Relaxed structures: Fm-3m Au(111) on P212121 GeF2(101)

6 cells of Au(111) on 1 of GeF2(101), with [1-21] along [010]; the film is strained by +4.2% and +1.1% in the plane and −3.5% along its normal. The learned potential PET-MAD placed the film on the substrate, for up to three pairs of terminations. DFT then relaxed up to 6 Å on each side of the interface, with the rest of the substrate held and the rest of the film rigid, and the same atoms of each slab alone.

The interface (Au30F40Ge20), relaxed in r2SCAN+rVV10:
90
Lattice="5.0903 0 0 0 9.093 0 0 0 43.2" pbc="T T F"
Ge 0.007 3.523 6.667
F 4.623 0.706 6.924
F 0.475 5.229 7.076
Ge 2.62 6.536 7.548
F 1.383 7.963 7.573
F 1.406 2.871 7.767
F 3.951 3.509 8.261
Ge 0.082 0.146 8.516
F 3.936 7.738 8.478
F 2.955 1.248 9.224
F 2.127 6.017 9.226
Ge 2.575 2.972 9.545
Ge 0.005 5.764 10.657
F 4.619 2.81 10.893
F 0.432 7.471 11.131
Ge 2.527 8.628 11.611
F 1.366 1.017 11.691
F 1.195 5.09 11.973
F 3.74 5.878 12.25
F 3.895 0.846 12.519
Ge 5.051 2.349 12.618
F 3.017 3.438 13.043
F 2.073 8.157 13.354
Ge 2.585 5.166 13.577
Ge 0.04 7.941 14.504
F 4.619 4.95 14.726
F 0.472 0.576 15.037
Ge 2.506 1.665 15.463
F 1.35 3.168 15.561
F 1.195 7.229 15.83
F 3.74 8.017 16.107
F 3.895 2.985 16.376
Ge 5.051 4.488 16.474
F 3.017 5.577 16.9
F 2.073 1.203 17.211
Ge 2.585 7.305 17.434
Ge 0.04 0.987 18.36
F 4.619 7.089 18.583
F 0.472 2.715 18.894
Ge 2.506 3.804 19.319
F 1.35 5.307 19.418
F 1.195 0.275 19.687
F 3.745 1.068 19.978
F 3.883 5.15 20.169
Ge 5.08 6.578 20.313
F 3.008 7.811 20.858
F 2.148 3.344 21.036
Ge 2.508 0.427 21.265
Ge 4.87 3.087 22.501
F 0.143 4.878 22.598
Ge 2.471 5.851 23.142
F 1.354 7.502 23.224
F 4.865 0.39 23.374
F 3.481 3.321 23.823
F 0.962 2.938 24.049
F 3.923 7.114 24.006
F 2.508 0.917 24.521
Ge 0.211 8.241 24.572
F 1.878 5.517 24.782
Ge 2.297 2.49 25.322
Au 0.709 8.107 27.103
Au 0.602 1.977 27.215
Au 3.415 3.697 27.206
Au 0.74 5.158 27.331
Au 3.259 6.584 27.283
Au 3.255 0.388 27.35
Au 1.495 0.53 29.544
Au 4.046 2.052 29.56
Au 1.536 3.539 29.55
Au 4.058 5.048 29.582
Au 1.538 6.644 29.567
Au 4.123 8.072 29.597
Au 4.913 0.518 31.852
Au 2.368 2.033 31.852
Au 4.913 3.549 31.852
Au 2.368 5.064 31.852
Au 4.913 6.58 31.852
Au 2.368 8.095 31.852
Au 3.203 0.514 34.135
Au 0.657 2.03 34.135
Au 3.203 3.545 34.135
Au 0.657 5.061 34.135
Au 3.203 6.576 34.135
Au 0.657 8.092 34.135
Au 1.493 0.514 36.465
Au 4.038 2.03 36.465
Au 1.493 3.545 36.465
Au 4.038 5.061 36.465
Au 1.493 6.576 36.465
Au 4.038 8.092 36.465

The strained slab of Fm-3m Au(111) alone (Au30), relaxed in r2SCAN+rVV10:
30
Lattice="5.0903 0 0 0 9.093 0 0 0 22.4" pbc="T T F"
Au 3.319 0.526 6.611
Au 0.776 2.046 6.612
Au 3.322 3.563 6.61
Au 0.776 5.075 6.61
Au 3.321 6.59 6.609
Au 0.774 8.104 6.611
Au 1.585 0.53 8.912
Au 4.13 2.045 8.911
Au 1.587 3.561 8.912
Au 4.133 5.077 8.912
Au 1.588 6.592 8.912
Au 4.131 8.107 8.912
Au 4.966 0.531 11.199
Au 2.421 2.046 11.199
Au 4.966 3.562 11.199
Au 2.421 5.077 11.199
Au 4.966 6.593 11.199
Au 2.421 8.108 11.199
Au 3.256 0.527 13.482
Au 0.711 2.043 13.482
Au 3.256 3.558 13.482
Au 0.711 5.074 13.482
Au 3.256 6.59 13.482
Au 0.711 8.105 13.482
Au 1.546 0.528 15.811
Au 4.091 2.043 15.811
Au 1.546 3.559 15.811
Au 4.091 5.074 15.811
Au 1.546 6.59 15.811
Au 4.091 8.105 15.811
